Relaxed structures: P63/mmc C(0001) on C2/m NbSb2(20-1)

21 cells of C(0001) on 4 of NbSb2(20-1), with [11-20] along [010]; the film is strained by −0.7% and −1.9% in the plane and +0.2% along its normal. The learned potential PET-MAD placed the film on the substrate, for up to three pairs of terminations. DFT then relaxed up to 6 Å on each side of the interface, with the rest of the substrate held and the rest of the film rigid, and the same atoms of each slab alone.

The strained slab of P63/mmc C(0001) alone (C168), relaxed in r2SCAN+rVV10:
168
Lattice="7.3157 0 0 -3.6578 14.6091 0 0 0 24" pbc="T T F"
C 1.551 0.702 7.037
C 3.99 0.702 7.038
C 6.428 0.7 7.038
C 0.331 1.392 7.039
C 2.771 1.393 7.039
C 5.209 1.392 7.038
C 0.333 2.785 7.038
C 2.771 2.787 7.038
C 5.21 2.785 7.038
C 1.551 3.481 7.039
C 3.991 3.477 7.04
C 6.429 3.476 7.039
C -0.887 4.87 7.038
C 1.552 4.875 7.037
C 3.989 4.872 7.038
C 0.332 5.566 7.039
C 2.772 5.568 7.04
C 5.209 5.565 7.039
C 0.333 6.959 7.037
C 2.771 6.962 7.038
C 5.208 6.96 7.038
C -0.887 7.651 7.039
C 1.55 7.653 7.039
C 3.991 7.655 7.038
C -0.89 9.045 7.037
C 1.552 9.047 7.037
C 3.99 9.049 7.037
C -2.107 9.741 7.039
C 0.33 9.737 7.039
C 2.77 9.742 7.039
C -2.108 11.134 7.038
C 0.329 11.131 7.038
C 2.771 11.135 7.037
C -0.888 11.827 7.038
C 1.549 11.825 7.039
C 3.989 11.83 7.039
C -0.888 13.222 7.037
C 1.55 13.22 7.038
C 3.988 13.224 7.037
C -2.107 13.917 7.039
C 0.331 13.917 7.039
C 2.768 13.916 7.039
C 0.327 0.035 10.399
C 2.768 0.034 10.399
C 5.206 0.033 10.399
C 0.327 1.43 10.399
C 2.765 1.428 10.399
C 5.203 1.428 10.399
C 1.547 2.122 10.399
C 3.984 2.121 10.399
C 6.422 2.12 10.399
C 1.545 3.516 10.399
C 3.985 3.516 10.399
C 6.423 3.515 10.399
C 0.326 4.21 10.399
C 2.765 4.208 10.399
C 5.205 4.208 10.399
C 0.327 5.604 10.399
C 2.768 5.602 10.399
C 5.205 5.603 10.399
C -0.892 6.297 10.399
C 1.548 6.294 10.399
C 3.986 6.297 10.399
C -0.891 7.691 10.399
C 1.546 7.688 10.398
C 3.985 7.691 10.399
C 0.329 8.383 10.399
C 2.765 8.382 10.399
C 5.205 8.382 10.399
C -2.112 9.777 10.398
C 0.327 9.777 10.398
C 2.765 9.776 10.398
C -0.893 10.469 10.399
C 1.546 10.469 10.399
C 3.984 10.469 10.399
C -0.893 11.863 10.398
C 1.546 11.864 10.398
C 3.986 11.863 10.398
C -2.111 12.558 10.399
C 0.326 12.555 10.399
C 2.766 12.555 10.399
C 0.329 13.95 10.398
C 2.767 13.949 10.398
C -2.111 13.952 10.399
C 1.556 0.715 13.743
C 3.995 0.715 13.743
C 6.433 0.715 13.743
C 0.337 1.408 13.743
C 2.776 1.408 13.743
C 5.214 1.408 13.743
C 0.337 2.802 13.743
C 2.776 2.802 13.743
C 5.214 2.802 13.743
C 1.556 3.495 13.743
C 3.995 3.495 13.743
C 6.433 3.495 13.743
C -0.882 4.889 13.743
C 1.556 4.889 13.743
C 3.995 4.889 13.743
C 0.337 5.582 13.743
C 2.776 5.582 13.743
C 5.214 5.582 13.743
C 0.337 6.976 13.743
C 2.776 6.976 13.743
C 5.214 6.976 13.743
C -0.882 7.669 13.743
C 1.556 7.669 13.743
C 3.995 7.669 13.743
C -0.882 9.063 13.743
C 1.556 9.063 13.743
C 3.995 9.063 13.743
C -2.101 9.756 13.743
C 0.337 9.756 13.743
C 2.776 9.756 13.743
C -2.102 11.15 13.743
C 0.337 11.15 13.743
C 2.776 11.15 13.743
C -0.882 11.843 13.743
C 1.556 11.843 13.743
C 3.995 11.843 13.743
C -0.882 13.237 13.743
C 1.556 13.237 13.743
C 3.995 13.237 13.743
C -2.101 13.93 13.743
C 0.337 13.93 13.743
C 2.776 13.93 13.743
C 0.321 0.006 17.27
C 2.759 0.006 17.27
C 5.198 0.006 17.27
C 0.321 1.4 17.27
C 2.759 1.4 17.27
C 5.198 1.4 17.27
C 1.54 2.093 17.27
C 3.979 2.093 17.27
C 6.417 2.093 17.27
C 1.54 3.487 17.27
C 3.979 3.487 17.27
C 6.417 3.487 17.27
C 0.321 4.18 17.27
C 2.759 4.18 17.27
C 5.198 4.18 17.27
C 0.321 5.574 17.27
C 2.759 5.574 17.27
C 5.198 5.574 17.27
C -0.898 6.267 17.27
C 1.54 6.267 17.27
C 3.979 6.267 17.27
C -0.898 7.661 17.27
C 1.54 7.661 17.27
C 3.979 7.661 17.27
C 0.321 8.354 17.27
C 2.759 8.354 17.27
C 5.198 8.354 17.27
C -2.118 9.748 17.27
C 0.321 9.748 17.27
C 2.759 9.748 17.27
C -0.898 10.441 17.27
C 1.54 10.441 17.27
C 3.979 10.441 17.27
C -0.898 11.835 17.27
C 1.54 11.835 17.27
C 3.979 11.835 17.27
C -2.118 12.528 17.27
C 0.321 12.528 17.27
C 2.759 12.528 17.27
C -2.118 13.922 17.27
C 0.321 13.922 17.27
C 2.759 13.922 17.27
